Relaxed structures from a DFT study of Se on N's site at the I2 stacking fault on (0001) in AlN (P63mc)

They can include metastable forms and reference structures, such as a clean host or a free molecule. Learned potentials proposed many of the starting structures, and made any amorphous part.

A guest at one site (Al120N119Se, charge +1), relaxed in r2SCAN:
240
Lattice="9.3213 -5.3817 0 0 10.7633 0 -1.5536 -0.8969 24.9637" pbc="T T T"
N 4.661 -2.691 1.862
N 7.771 -2.692 1.872
N 0 0 1.876
N 3.105 -0.002 1.872
N 6.215 0 1.863
N 1.551 2.69 1.872
N 4.661 2.691 1.862
N 7.768 2.694 1.872
N 0 5.382 1.862
N 3.107 5.382 1.863
N 6.217 5.38 1.872
N 1.554 8.076 1.872
Al 6.213 -3.586 2.449
Al 4.663 -0.899 2.449
Al 7.768 -0.894 2.449
Al 3.109 1.795 2.449
Al 6.212 1.793 2.449
Al 1.554 4.488 2.449
Al 4.659 4.483 2.449
Al 0 7.173 2.449
Al 3.11 7.175 2.449
Al 1.552 -0.896 2.463
Al 0 1.792 2.463
Al 7.77 4.486 2.463
N 6.21 -3.585 4.343
N 4.665 -0.899 4.345
N 7.768 -0.892 4.345
N 3.112 1.797 4.343
N 6.211 1.792 4.345
N 1.554 4.49 4.345
N 4.657 4.482 4.345
N 0 7.171 4.343
N 3.112 7.174 4.345
N 1.551 -0.895 4.373
N 0 1.791 4.373
N 7.771 4.487 4.373
Al 4.659 -2.69 4.935
Al 7.756 -2.682 4.923
Al 3.121 0.006 4.923
Al 6.215 0 4.934
Al 1.566 2.699 4.923
Al 4.663 2.692 4.936
Al 7.767 2.677 4.923
Al 0 5.38 4.935
Al 3.108 5.382 4.934
Al 6.202 5.388 4.923
Al 1.555 8.058 4.923
Al 0 0 4.96
N 4.659 -2.689 6.837
N 7.749 -2.676 6.817
N 3.13 0.009 6.817
N 6.215 0 6.835
N 1.573 2.706 6.817
N 4.664 2.693 6.837
N 7.765 2.667 6.817
N 0 5.379 6.837
N 3.108 5.382 6.835
N 6.192 5.391 6.817
N 1.558 8.049 6.817
N 0.001 0 6.918
Al 6.21 -3.585 7.421
Al 1.615 -0.932 7.362
Al 4.67 -0.898 7.425
Al 7.765 -0.888 7.424
Al 3.112 1.797 7.421
Al 6.209 1.787 7.425
Al 0.001 1.865 7.362
Al 7.707 4.45 7.362
Al 1.558 4.494 7.425
Al 4.652 4.484 7.425
Al 0 7.171 7.421
Al 3.113 7.168 7.425
N 6.219 -3.59 9.328
N 1.606 -0.927 9.254
N 4.667 -0.9 9.327
N 7.768 -0.89 9.327
N 3.104 1.792 9.328
N 6.209 1.79 9.327
N 0.001 1.854 9.254
N 1.555 4.492 9.327
N 4.655 4.482 9.327
N 7.717 4.455 9.254
N 0.001 7.18 9.328
N 3.113 7.172 9.327
Al 0.001 0 9.398
Al 4.662 -2.691 9.92
Al 7.762 -2.68 9.914
Al 3.12 0.001 9.914
Al 6.215 0 9.916
Al 1.561 2.702 9.914
Al 4.66 2.69 9.92
Al 7.762 2.68 9.914
Al 0.001 5.383 9.92
Al 3.108 5.382 9.916
Al 6.202 5.382 9.914
Al 1.56 8.062 9.914
Se 0.001 0 11.744
N 4.654 -2.686 11.838
N 7.729 -2.631 11.842
N 3.179 0.004 11.842
N 6.215 0 11.83
N 7.736 2.627 11.842
N 4.669 2.695 11.838
N 1.593 2.751 11.842
N 0.001 5.373 11.838
N 3.108 5.382 11.83
N 6.144 5.386 11.842
N 1.586 8.009 11.842
Al 3.11 -1.795 12.459
Al 6.176 -1.755 12.456
Al 7.754 0.844 12.455
Al 4.714 0.911 12.455
Al 0.001 3.59 12.459
Al 3.146 3.627 12.455
Al 6.213 3.587 12.459
Al 1.568 6.226 12.455
Al 4.608 6.293 12.455
Al 7.484 -4.32 12.567
Al 1.838 1.061 12.567
Al 0.001 8.641 12.567
N 7.73 -4.462 14.414
N 3.102 -1.79 14.362
N 6.201 -1.79 14.365
N 1.592 0.919 14.414
N 4.671 0.907 14.365
N 7.772 0.883 14.365
N 0.001 3.581 14.362
N 3.121 3.592 14.365
N 6.22 3.591 14.362
N 1.551 6.265 14.365
N 4.651 6.289 14.365
N 0.001 8.925 14.414
Al 6.176 -3.565 15.028
Al 1.56 -0.9 14.988
Al 4.654 -0.887 14.984
Al 7.764 -0.908 14.984
Al 0.001 1.8 14.988
Al 3.146 1.816 15.028
Al 6.227 1.796 14.984
Al 1.559 4.474 14.984
Al 4.668 4.494 14.984
Al 7.763 4.482 14.988
Al 0 7.131 15.028
Al 3.096 7.177 14.984
N 6.203 -3.581 16.898
N 1.553 -0.896 16.874
N 4.658 -0.893 16.874
N 7.766 -0.902 16.874
N 0 1.793 16.874
N 3.119 1.801 16.898
N 6.22 1.795 16.874
N 1.556 4.48 16.874
N 4.664 4.489 16.874
N 7.769 4.486 16.874
N 0 7.162 16.898
N 3.102 7.176 16.874
Al 7.766 -4.483 17.478
Al 3.106 -1.793 17.48
Al 6.21 -1.787 17.488
Al 1.556 0.898 17.478
Al 4.669 0.898 17.488
Al 7.765 0.89 17.488
Al 0 3.586 17.48
Al 3.112 3.595 17.488
Al 6.216 3.589 17.479
Al 1.558 6.272 17.488
Al 4.653 6.279 17.488
Al 0 8.967 17.478
N 7.768 -4.485 19.367
N 3.107 -1.794 19.368
N 6.214 -1.791 19.373
N 1.554 0.897 19.367
N 4.664 0.897 19.373
N 7.766 0.895 19.373
N 0 3.588 19.368
N 3.109 3.591 19.373
N 6.215 3.588 19.368
N 1.556 6.277 19.373
N 4.658 6.278 19.373
N 0 8.969 19.367
Al 6.214 -3.588 19.967
Al 1.553 -0.897 19.967
Al 4.66 -0.897 19.972
Al 7.768 -0.898 19.972
Al 0 1.793 19.967
Al 3.108 1.794 19.967
Al 6.215 1.795 19.972
Al 1.554 4.484 19.972
Al 4.662 4.485 19.972
Al 7.768 4.485 19.967
Al 0 7.175 19.967
Al 3.107 7.176 19.972
N 6.215 -3.588 21.858
N 1.553 -0.897 21.857
N 4.66 -0.897 21.861
N 7.768 -0.897 21.861
N 0 1.793 21.857
N 3.107 1.794 21.858
N 6.215 1.795 21.861
N 1.553 4.484 21.861
N 4.662 4.485 21.861
N 7.768 4.485 21.858
N 0 7.176 21.858
N 3.107 7.176 21.861
Al 7.768 -4.485 22.453
Al 3.106 -1.793 22.454
Al 6.214 -1.795 22.453
Al 1.553 0.897 22.453
Al 4.661 0.898 22.453
Al 7.768 0.898 22.454
Al 0 3.586 22.454
Al 3.108 3.588 22.453
Al 6.216 3.589 22.456
Al 1.553 6.279 22.453
Al 4.662 6.279 22.454
Al 0 8.97 22.453
N 7.768 -4.486 24.347
N 3.106 -1.793 24.346
N 6.214 -1.795 24.345
N 1.553 0.896 24.347
N 4.662 0.898 24.345
N 7.768 0.898 24.348
N 0 3.586 24.346
N 3.109 3.588 24.345
N 6.216 3.589 24.349
N 1.552 6.279 24.345
N 4.662 6.278 24.348
N -0.001 8.97 24.347
Al 6.216 -3.588 24.938
Al -1.553 -0.897 24.941
Al 1.552 -0.897 24.938
Al 4.661 -0.897 24.933
Al 7.768 -0.897 24.933
Al -0.001 1.793 24.938
Al 3.107 1.794 24.933
Al 6.214 1.795 24.938
Al 1.554 4.485 24.933
Al 4.662 4.484 24.938
Al 0 7.177 24.938
Al 3.107 7.176 24.933

A guest at one site (Al120N119Se, charge +1), relaxed in r2SCAN:
240
Lattice="9.3213 -5.3817 0 0 10.7633 0 -1.5536 -0.8969 24.9637" pbc="T T T"
N 4.662 -2.69 1.872
N 7.77 -2.691 1.872
N 0.001 0 1.874
N 3.108 0 1.874
N 6.215 0 1.871
N 1.555 2.691 1.874
N 4.661 2.691 1.871
N 7.768 2.691 1.872
N 0.002 5.382 1.872
N 3.108 5.382 1.871
N 6.215 5.381 1.872
N 1.554 8.074 1.872
Al 6.215 -3.588 2.461
Al 1.554 -0.897 2.464
Al 4.662 -0.897 2.463
Al 7.769 -0.897 2.46
Al 0.001 1.794 2.464
Al 3.108 1.794 2.464
Al 6.214 1.794 2.461
Al 1.555 4.485 2.463
Al 4.661 4.484 2.461
Al 7.768 4.485 2.463
Al 0.001 7.176 2.461
Al 3.108 7.176 2.46
N 6.216 -3.588 4.354
N 1.554 -0.897 4.36
N 4.663 -0.897 4.358
N 7.769 -0.897 4.353
N 0.001 1.794 4.36
N 3.108 1.794 4.359
N 6.214 1.794 4.354
N 1.554 4.486 4.358
N 4.661 4.484 4.354
N 7.767 4.484 4.358
N 0.001 7.176 4.354
N 3.108 7.176 4.353
Al 4.662 -2.693 4.94
Al 7.767 -2.689 4.942
Al -0.001 -0.001 4.942
Al 3.109 -0.001 4.942
Al 6.218 0.001 4.94
Al 1.554 2.693 4.942
Al 4.663 2.692 4.942
Al 7.768 2.688 4.94
Al -0.001 5.384 4.94
Al 3.11 5.384 4.94
Al 6.212 5.383 4.94
Al 1.554 8.07 4.942
N 4.664 -2.696 6.835
N 7.766 -2.689 6.839
N -0.003 -0.002 6.842
N 3.112 -0.002 6.842
N 6.221 0.001 6.836
N 1.554 2.696 6.842
N 4.664 2.692 6.839
N 7.766 2.686 6.835
N -0.003 5.387 6.835
N 3.111 5.387 6.835
N 6.209 5.383 6.835
N 1.554 8.07 6.839
Al 6.216 -3.59 7.426
Al 1.554 -0.901 7.413
Al 4.674 -0.904 7.408
Al 7.771 -0.896 7.426
Al -0.003 1.796 7.413
Al 3.111 1.796 7.413
Al 6.214 1.791 7.426
Al 1.554 4.5 7.408
Al 4.659 4.486 7.426
Al 7.755 4.477 7.408
Al -0.001 7.178 7.426
Al 3.11 7.178 7.426
N 6.221 -3.594 9.329
N 1.554 -0.895 9.315
N 4.688 -0.912 9.301
N 7.777 -0.898 9.329
N 0.002 1.793 9.315
N 3.107 1.793 9.315
N 6.209 1.787 9.329
N 1.554 4.516 9.301
N 4.653 4.483 9.329
N 7.742 4.469 9.301
N -0.002 7.184 9.329
N 3.111 7.184 9.329
Al -0.036 -0.021 9.841
Al 3.144 -0.021 9.841
Al 1.554 2.733 9.841
Al 4.671 -2.695 9.912
Al 7.771 -2.692 9.914
Al 6.223 -0.006 9.912
Al 4.659 2.69 9.914
Al 7.759 2.687 9.912
Al 0.002 5.392 9.912
Al 3.107 5.392 9.912
Al 6.207 5.376 9.912
Al 1.554 8.075 9.914
N 4.669 -2.692 11.829
N 7.772 -2.693 11.836
N -0.038 -0.022 11.757
N 3.146 -0.022 11.757
N 6.22 -0.006 11.829
N 1.554 2.735 11.757
N 4.657 2.689 11.836
N 7.76 2.69 11.829
N 0.004 5.389 11.829
N 3.105 5.389 11.829
N 6.21 5.376 11.829
N 1.554 8.078 11.836
Al 1.554 0.897 12.024
Al 7.757 -4.485 12.425
Al 3.114 -1.804 12.425
Al 6.217 -1.795 12.439
Al 4.673 0.897 12.425
Al 7.768 0.897 12.426
Al -0.005 3.599 12.425
Al 3.113 3.599 12.425
Al 6.213 3.587 12.439
Al 1.554 6.282 12.439
Al 4.661 6.279 12.426
Al -0.006 8.96 12.425
Se 1.554 0.897 14.315
N 7.768 0.897 14.338
N 4.661 6.279 14.338
N 7.696 -4.482 14.354
N 3.142 -1.857 14.354
N 6.208 -1.789 14.36
N 4.733 0.9 14.354
N -0.037 3.649 14.354
N 3.146 3.649 14.354
N 6.222 3.592 14.36
N 1.554 6.271 14.36
N -0.033 8.906 14.354
Al 6.159 -3.577 14.968
Al 4.661 -0.896 14.981
Al 7.732 -0.853 14.968
Al 6.271 1.804 14.968
Al 1.554 4.485 14.981
Al 4.698 4.528 14.968
Al 7.768 4.485 14.981
Al -0.018 7.123 14.968
Al 3.127 7.123 14.968
Al 1.554 -1.245 15.085
Al -0.301 1.969 15.085
Al 3.41 1.969 15.085
N 6.208 -3.585 16.866
N 1.554 -0.942 16.918
N 4.658 -0.894 16.875
N 7.763 -0.891 16.866
N -0.039 1.817 16.918
N 3.148 1.817 16.918
N 6.222 1.797 16.866
N 1.554 4.481 16.875
N 4.667 4.49 16.866
N 7.772 4.487 16.875
N -0.001 7.169 16.866
N 3.11 7.169 16.866
Al 7.743 -4.493 17.508
Al 3.128 -1.811 17.508
Al 6.214 -1.793 17.477
Al 1.554 0.897 17.454
Al 4.687 0.889 17.508
Al 7.768 0.897 17.483
Al -0.004 3.615 17.508
Al 3.113 3.615 17.508
Al 6.216 3.589 17.477
Al 1.554 6.278 17.477
Al 4.661 6.279 17.483
Al -0.02 8.952 17.508
N 1.554 0.897 19.348
N 7.761 -4.488 19.384
N 3.115 -1.798 19.384
N 6.217 -1.795 19.367
N 4.669 0.893 19.384
N 7.768 0.897 19.369
N 0 3.597 19.384
N 3.108 3.597 19.384
N 6.213 3.587 19.367
N 1.554 6.281 19.367
N 4.661 6.279 19.369
N -0.007 8.965 19.384
Al 6.211 -3.585 19.98
Al 1.554 -0.896 19.968
Al 4.667 -0.9 19.984
Al 7.765 -0.894 19.98
Al 0.001 1.794 19.968
Al 3.107 1.794 19.968
Al 6.219 1.797 19.98
Al 1.554 4.492 19.984
Al 4.665 4.487 19.98
Al 7.763 4.482 19.984
Al 0.001 7.172 19.98
Al 3.108 7.172 19.98
N 6.213 -3.586 21.865
N 1.554 -0.895 21.856
N 4.663 -0.898 21.867
N 7.766 -0.896 21.865
N 0.002 1.794 21.856
N 3.107 1.794 21.856
N 6.217 1.796 21.865
N 1.554 4.487 21.867
N 4.664 4.486 21.865
N 7.767 4.484 21.867
N 0.001 7.174 21.865
N 3.107 7.174 21.865
Al 7.769 -4.484 22.46
Al 3.107 -1.793 22.46
Al 6.215 -1.794 22.467
Al 1.554 0.897 22.459
Al 4.661 0.898 22.46
Al 7.769 0.897 22.465
Al 0 3.587 22.46
Al 3.108 3.587 22.46
Al 6.215 3.588 22.467
Al 1.554 6.279 22.466
Al 4.661 6.279 22.465
Al 0.002 8.97 22.46
N 7.769 -4.484 24.349
N 3.107 -1.793 24.349
N 1.554 0.897 24.348
N 4.661 0.898 24.349
N 0.001 3.587 24.349
N 3.108 3.587 24.349
N 0.001 8.97 24.349
N 6.215 -1.794 24.353
N 7.769 0.897 24.352
N 6.215 3.588 24.353
N 1.554 6.279 24.353
N 4.662 6.279 24.352
Al 3.108 -3.587 24.945
Al 6.216 -3.588 24.946
Al -1.552 -0.896 24.945
Al 1.554 -0.896 24.945
Al 4.661 -0.896 24.944
Al 0.001 1.794 24.945
Al 3.107 1.794 24.944
Al 6.214 1.794 24.945
Al -1.552 4.485 24.945
Al 1.554 4.484 24.944
Al 4.661 4.485 24.945
Al 0.001 7.177 24.946

A guest at one site (Al120N119Se, charge +1), relaxed in r2SCAN:
240
Lattice="9.3213 -5.3817 0 0 10.7633 0 -1.5536 -0.8969 24.9637" pbc="T T T"
N -0.004 -0.003 1.85
N 6.219 -0.003 1.85
N 3.108 5.386 1.85
N 4.661 -2.697 1.853
N 7.764 -2.689 1.853
N 3.108 0.002 1.878
N 1.556 2.689 1.878
N 4.659 2.689 1.878
N 7.772 2.693 1.853
N -0.004 5.383 1.853
N 6.219 5.383 1.853
N 1.555 8.067 1.853
Al 6.215 -3.589 2.442
Al 1.542 -0.906 2.43
Al 4.673 -0.906 2.43
Al 7.769 -0.898 2.444
Al -0.013 1.787 2.43
Al 6.228 1.787 2.43
Al 1.553 4.498 2.43
Al 4.662 4.498 2.43
Al 7.768 4.484 2.444
Al 0.001 7.175 2.442
Al 3.108 7.176 2.444
Al 3.108 1.793 2.462
N 6.215 -3.589 4.342
N 1.535 -0.913 4.324
N 4.68 -0.913 4.324
N 7.769 -0.898 4.346
N -0.022 1.784 4.324
N 6.237 1.784 4.324
N 1.55 4.508 4.324
N 4.665 4.508 4.324
N 7.768 4.484 4.346
N 0 7.175 4.342
N 3.108 7.175 4.346
N 3.108 1.793 4.411
Al 4.664 -2.701 4.932
Al 7.759 -2.69 4.932
Al 3.108 -0.067 4.864
Al -0.001 -0.002 4.932
Al 6.216 -0.002 4.932
Al 1.497 2.723 4.864
Al 4.718 2.723 4.864
Al 7.778 2.692 4.932
Al -0.006 5.388 4.932
Al 3.108 5.383 4.932
Al 6.221 5.388 4.932
Al 1.551 8.063 4.932
N 4.66 -2.702 6.834
N 7.76 -2.685 6.834
N 3.108 -0.057 6.752
N 0.012 0.006 6.844
N 6.203 0.006 6.844
N 1.505 2.718 6.752
N 4.71 2.718 6.752
N 7.776 2.696 6.834
N -0.009 5.385 6.834
N 3.108 5.367 6.844
N 6.224 5.385 6.834
N 1.556 8.062 6.834
Al 3.108 1.793 6.921
Al 6.215 -3.589 7.422
Al 1.559 -0.911 7.421
Al 4.656 -0.911 7.421
Al 7.761 -0.893 7.427
Al -0.009 1.804 7.421
Al 6.224 1.804 7.421
Al 1.54 4.487 7.421
Al 4.675 4.487 7.421
Al 7.776 4.488 7.427
Al 0 7.175 7.422
Al 3.108 7.166 7.427
N 6.215 -3.589 9.325
N 1.532 -0.963 9.337
N 4.683 -0.963 9.337
N 7.754 -0.89 9.334
N -0.067 1.807 9.337
Se 3.108 1.793 9.263
N 6.283 1.807 9.337
N 1.508 4.536 9.337
N 4.707 4.536 9.337
N 7.782 4.492 9.334
N 0 7.175 9.325
N 3.108 7.159 9.334
Al 4.672 -2.747 9.939
Al 7.714 -2.673 9.939
Al 0.007 0.003 9.935
Al 6.208 0.003 9.936
Al 7.822 2.709 9.939
Al -0.042 5.418 9.939
Al 3.108 5.373 9.936
Al 6.258 5.418 9.939
Al 1.543 8.016 9.939
Al 3.108 -0.331 10.07
Al 1.268 2.855 10.07
Al 4.947 2.855 10.071
N 0.01 0.005 11.842
N 6.205 0.005 11.842
N 3.108 5.37 11.842
N 4.657 -2.707 11.85
N 7.757 -2.68 11.85
N 3.108 -0.046 11.913
N 1.514 2.713 11.913
N 4.701 2.713 11.913
N 7.779 2.701 11.85
N -0.015 5.385 11.85
N 6.23 5.385 11.85
N 1.558 8.057 11.85
Al 7.778 -4.476 12.467
Al 3.108 -1.843 12.52
Al 6.202 -1.791 12.467
Al 1.548 0.892 12.483
Al 4.668 0.892 12.483
Al 7.759 0.906 12.467
Al -0.041 3.611 12.52
Al 3.108 3.595 12.483
Al 6.256 3.611 12.52
Al 1.551 6.265 12.467
Al 4.664 6.265 12.467
Al 0.014 8.972 12.467
N 7.773 -4.482 14.368
N 3.108 -1.81 14.399
N 6.209 -1.792 14.368
N 1.555 0.896 14.379
N 4.661 0.896 14.379
N 7.763 0.9 14.368
N -0.013 3.595 14.399
N 3.108 3.587 14.379
N 6.228 3.595 14.399
N 1.553 6.272 14.368
N 4.662 6.271 14.368
N 0.006 8.971 14.368
Al 6.215 -3.589 14.982
Al 1.555 -0.899 14.994
Al 4.66 -0.899 14.994
Al 7.755 -0.89 14.997
Al 0 1.795 14.994
Al 3.108 1.793 14.994
Al 6.215 1.795 14.994
Al 1.552 4.483 14.994
Al 4.663 4.483 14.994
Al 7.781 4.492 14.997
Al 0.001 7.175 14.982
Al 3.108 7.16 14.997
N 6.215 -3.588 16.872
N 1.554 -0.898 16.879
N 4.661 -0.898 16.88
N 7.763 -0.895 16.881
N 0.001 1.793 16.879
N 3.107 1.793 16.879
N 6.215 1.793 16.88
N 1.554 4.484 16.88
N 4.661 4.484 16.88
N 7.773 4.487 16.881
N 0.001 7.175 16.872
N 3.108 7.169 16.881
Al 7.769 -4.483 17.478
Al 3.107 -1.797 17.475
Al 6.213 -1.796 17.478
Al 1.554 0.896 17.479
Al 4.661 0.896 17.478
Al 7.768 0.898 17.478
Al -0.001 3.588 17.475
Al 3.107 3.587 17.478
Al 6.217 3.588 17.476
Al 1.552 6.277 17.478
Al 4.663 6.277 17.478
Al 0.002 8.968 17.478
N 7.768 -4.485 19.367
N 3.107 -1.795 19.366
N 6.214 -1.795 19.368
N 1.554 0.896 19.368
N 4.661 0.896 19.368
N 7.769 0.897 19.367
N 0 3.587 19.366
N 3.107 3.587 19.368
N 6.216 3.588 19.366
N 1.553 6.277 19.368
N 4.662 6.278 19.367
N 0.001 8.968 19.367
Al 6.215 -3.589 19.962
Al 1.555 -0.898 19.962
Al 4.66 -0.898 19.962
Al 7.768 -0.898 19.96
Al 0.001 1.793 19.962
Al 3.107 1.793 19.963
Al 6.214 1.793 19.96
Al 1.554 4.483 19.962
Al 4.661 4.484 19.96
Al 7.769 4.485 19.961
Al 0 7.175 19.962
Al 3.108 7.175 19.96
N 6.216 -3.589 21.853
N 1.554 -0.897 21.855
N 4.66 -0.897 21.855
N 7.769 -0.898 21.852
N 0.002 1.793 21.855
N 3.107 1.793 21.856
N 6.214 1.793 21.852
N 1.554 4.483 21.855
N 4.66 4.483 21.852
N 7.77 4.485 21.854
N 0 7.176 21.853
N 3.108 7.176 21.852
Al 7.769 -4.485 22.445
Al 3.106 -1.794 22.445
Al 6.215 -1.795 22.44
Al 1.554 0.896 22.448
Al 4.66 0.897 22.445
Al 7.768 0.896 22.441
Al 0 3.586 22.445
Al 3.108 3.586 22.445
Al 6.215 3.587 22.44
Al 1.554 6.278 22.44
Al 4.661 6.278 22.441
Al 0.002 8.969 22.445
N 7.77 -4.484 24.342
N 3.105 -1.794 24.342
N 6.215 -1.794 24.333
N 1.554 0.896 24.347
N 4.66 0.898 24.342
N 7.768 0.896 24.334
N 0 3.585 24.342
N 3.108 3.585 24.342
N 6.215 3.587 24.333
N 1.554 6.278 24.333
N 4.661 6.278 24.334
N 0.003 8.969 24.342
Al 6.212 -3.587 24.921
Al 1.554 -0.897 24.933
Al 4.663 -0.899 24.92
Al 7.765 -0.897 24.921
Al 0.002 1.793 24.933
Al 3.107 1.793 24.933
Al 6.217 1.795 24.921
Al 1.554 4.486 24.92
Al 4.664 4.485 24.921
Al 7.766 4.483 24.92
Al 0.001 7.172 24.921
Al 3.107 7.172 24.921

A guest at one site (Al120N119Se, charge +1), relaxed in r2SCAN:
240
Lattice="9.3213 -5.3817 0 0 10.7633 0 -1.5536 -0.8969 24.9637" pbc="T T T"
N 4.661 -2.691 1.881
N 7.768 -2.691 1.88
N 0 0 1.881
N 3.107 0 1.877
N 6.215 0 1.877
N 1.554 2.69 1.877
N 4.661 2.691 1.876
N 7.767 2.69 1.876
N 0 5.382 1.881
N 3.108 5.382 1.877
N 6.214 5.382 1.876
N 1.554 8.073 1.88
Al 6.214 -3.588 2.473
Al 1.554 -0.897 2.474
Al 4.661 -0.896 2.472
Al 7.767 -0.897 2.474
Al 0 1.794 2.474
Al 3.107 1.794 2.472
Al 6.214 1.794 2.472
Al 1.554 4.485 2.472
Al 4.661 4.485 2.472
Al 7.767 4.484 2.472
Al 0 7.176 2.473
Al 3.107 7.175 2.474
N 6.214 -3.588 4.362
N 1.553 -0.897 4.364
N 4.661 -0.897 4.363
N 7.768 -0.897 4.364
N 0 1.794 4.364
N 3.107 1.794 4.363
N 6.214 1.794 4.362
N 1.554 4.485 4.363
N 4.66 4.485 4.362
N 7.767 4.484 4.362
N 0 7.176 4.362
N 3.107 7.176 4.364
Al 4.662 -2.691 4.953
Al 7.767 -2.691 4.953
Al -0.001 -0.001 4.953
Al 3.107 0 4.952
Al 6.215 0 4.953
Al 1.553 2.691 4.952
Al 4.661 2.691 4.952
Al 7.768 2.69 4.953
Al 0 5.382 4.953
Al 3.107 5.382 4.953
Al 6.214 5.382 4.953
Al 1.553 8.072 4.953
N 4.662 -2.691 6.845
N 7.767 -2.692 6.845
N -0.003 -0.002 6.847
N 3.107 -0.001 6.845
N 6.217 -0.001 6.847
N 1.553 2.691 6.845
N 4.662 2.691 6.845
N 7.769 2.689 6.845
N 0.001 5.383 6.845
N 3.107 5.384 6.847
N 6.213 5.383 6.845
N 1.552 8.072 6.845
Al 6.214 -3.588 7.437
Al 1.552 -0.898 7.43
Al 4.662 -0.898 7.43
Al 7.772 -0.899 7.431
Al -0.002 1.793 7.429
Al 3.107 1.794 7.427
Al 6.216 1.793 7.43
Al 1.553 4.487 7.43
Al 4.661 4.486 7.43
Al 7.763 4.482 7.431
Al 0 7.175 7.437
Al 3.107 7.18 7.431
N 6.214 -3.588 9.336
N 1.55 -0.896 9.325
N 4.664 -0.896 9.325
N 7.779 -0.903 9.326
N -0.001 1.79 9.325
N 3.107 1.794 9.321
N 6.216 1.79 9.325
N 1.556 4.488 9.325
N 4.658 4.488 9.325
N 7.757 4.478 9.326
N 0 7.175 9.336
N 3.107 7.188 9.326
Al 4.662 -2.686 9.919
Al 7.771 -2.694 9.919
Al -0.012 -0.007 9.897
Al 3.107 -0.002 9.897
Al 6.227 -0.007 9.897
Al 1.552 2.692 9.897
Al 4.662 2.692 9.897
Al 7.764 2.688 9.919
Al 0.005 5.38 9.919
Al 3.107 5.396 9.897
Al 6.21 5.38 9.919
Al 1.553 8.077 9.919
N 4.662 -2.681 11.835
N 7.776 -2.698 11.835
N -0.026 -0.015 11.803
N 3.107 0.002 11.812
N 6.241 -0.015 11.803
N 1.555 2.69 11.812
N 4.659 2.69 11.812
N 7.76 2.684 11.835
N 0.01 5.378 11.835
N 3.107 5.412 11.803
N 6.204 5.378 11.835
N 1.552 8.083 11.835
Al 7.76 -4.492 12.428
Al 3.107 -1.787 12.433
Al 6.225 -1.797 12.428
Al 1.518 0.877 12.357
Al 4.696 0.877 12.357
Al 7.776 0.889 12.428
Al 0.006 3.584 12.433
Al 3.107 3.628 12.357
Al 6.208 3.584 12.433
Al 1.556 6.29 12.428
Al 4.658 6.29 12.428
Al -0.011 8.966 12.428
N 7.761 -4.495 14.345
N 6.226 -1.795 14.345
N 1.517 0.876 14.263
N 4.697 0.876 14.263
N 7.774 0.887 14.345
N 3.107 3.63 14.263
N 1.559 6.289 14.345
N 4.655 6.289 14.345
N -0.012 8.969 14.345
N 3.107 -1.78 14.358
N 0.012 3.581 14.358
N 6.202 3.581 14.358
Al 3.107 1.794 14.543
Al 6.214 -3.588 14.939
Al 1.54 -0.9 14.939
Al 4.674 -0.9 14.94
Al -0.009 1.783 14.939
Al 6.223 1.783 14.94
Al 1.558 4.498 14.939
Al 4.656 4.498 14.94
Al 0 7.175 14.939
Al 7.778 -0.903 14.954
Al 7.758 4.479 14.954
Al 3.107 7.187 14.954
N 6.214 -3.588 16.84
Se 3.107 1.794 16.833
N 0 7.175 16.84
N 1.508 -0.95 16.856
N 4.706 -0.95 16.856
N 7.782 -0.905 16.862
N -0.068 1.781 16.856
N 6.283 1.781 16.856
N 7.754 4.477 16.862
N 1.53 4.55 16.856
N 4.684 4.55 16.856
N 3.107 7.191 16.862
Al 7.711 -4.499 17.458
Al 3.107 -1.784 17.465
Al 6.255 -1.836 17.458
Al 7.824 0.883 17.458
Al 0.008 3.583 17.465
Al 6.206 3.583 17.465
Al 1.538 6.335 17.458
Al 4.677 6.335 17.458
Al -0.04 8.927 17.458
Al 1.252 0.722 17.594
Al 4.963 0.723 17.594
Al 3.107 3.936 17.594
N 7.761 -4.487 19.357
N 3.107 -1.787 19.363
N 6.22 -1.799 19.357
N 1.514 0.874 19.421
N 4.7 0.874 19.421
N 7.775 0.894 19.357
N 0.006 3.584 19.363
N 3.107 3.633 19.421
N 6.208 3.584 19.363
N 1.552 6.286 19.357
N 4.662 6.286 19.357
N -0.006 8.964 19.357
Al 6.214 -3.588 19.974
Al 1.548 -0.926 20.003
Al 4.666 -0.926 20.003
Al 7.77 -0.898 19.968
Al -0.027 1.804 20.003
Al 3.107 1.794 19.958
Al 6.242 1.804 20.003
Al 1.531 4.504 20.003
Al 4.683 4.504 20.003
Al 7.766 4.483 19.968
Al 0 7.175 19.974
Al 3.107 7.178 19.968
N 3.107 1.794 21.847
N 6.214 -3.588 21.861
N 1.553 -0.907 21.878
N 4.661 -0.907 21.878
N 7.767 -0.896 21.858
N -0.008 1.798 21.878
N 6.223 1.798 21.878
N 1.545 4.49 21.878
N 4.669 4.49 21.878
N 7.769 4.485 21.858
N 0 7.176 21.861
N 3.107 7.174 21.858
Al 7.763 -4.487 22.472
Al 3.107 -1.801 22.478
Al 6.219 -1.797 22.472
Al 1.553 0.897 22.462
Al 4.661 0.897 22.462
Al 7.772 0.894 22.472
Al -0.006 3.591 22.478
Al 3.107 3.588 22.462
Al 6.221 3.591 22.478
Al 1.554 6.284 22.472
Al 4.661 6.284 22.472
Al -0.004 8.967 22.472
N 1.554 0.897 24.349
N 4.66 0.897 24.349
N 3.107 3.587 24.349
N 7.766 -4.487 24.356
N 3.107 -1.796 24.36
N 6.217 -1.795 24.356
N 7.77 0.895 24.356
N -0.002 3.589 24.36
N 6.216 3.589 24.359
N 1.554 6.281 24.356
N 4.66 6.281 24.356
N -0.002 8.969 24.356
Al 3.107 -3.588 24.959
Al 6.214 -3.588 24.957
Al -1.554 -0.897 24.959
Al 1.553 -0.896 24.953
Al 4.662 -0.896 24.952
Al 0 1.793 24.953
Al 3.107 1.794 24.951
Al 6.214 1.793 24.952
Al -1.553 4.485 24.959
Al 1.555 4.485 24.952
Al 4.66 4.485 24.952
Al 0 7.176 24.957
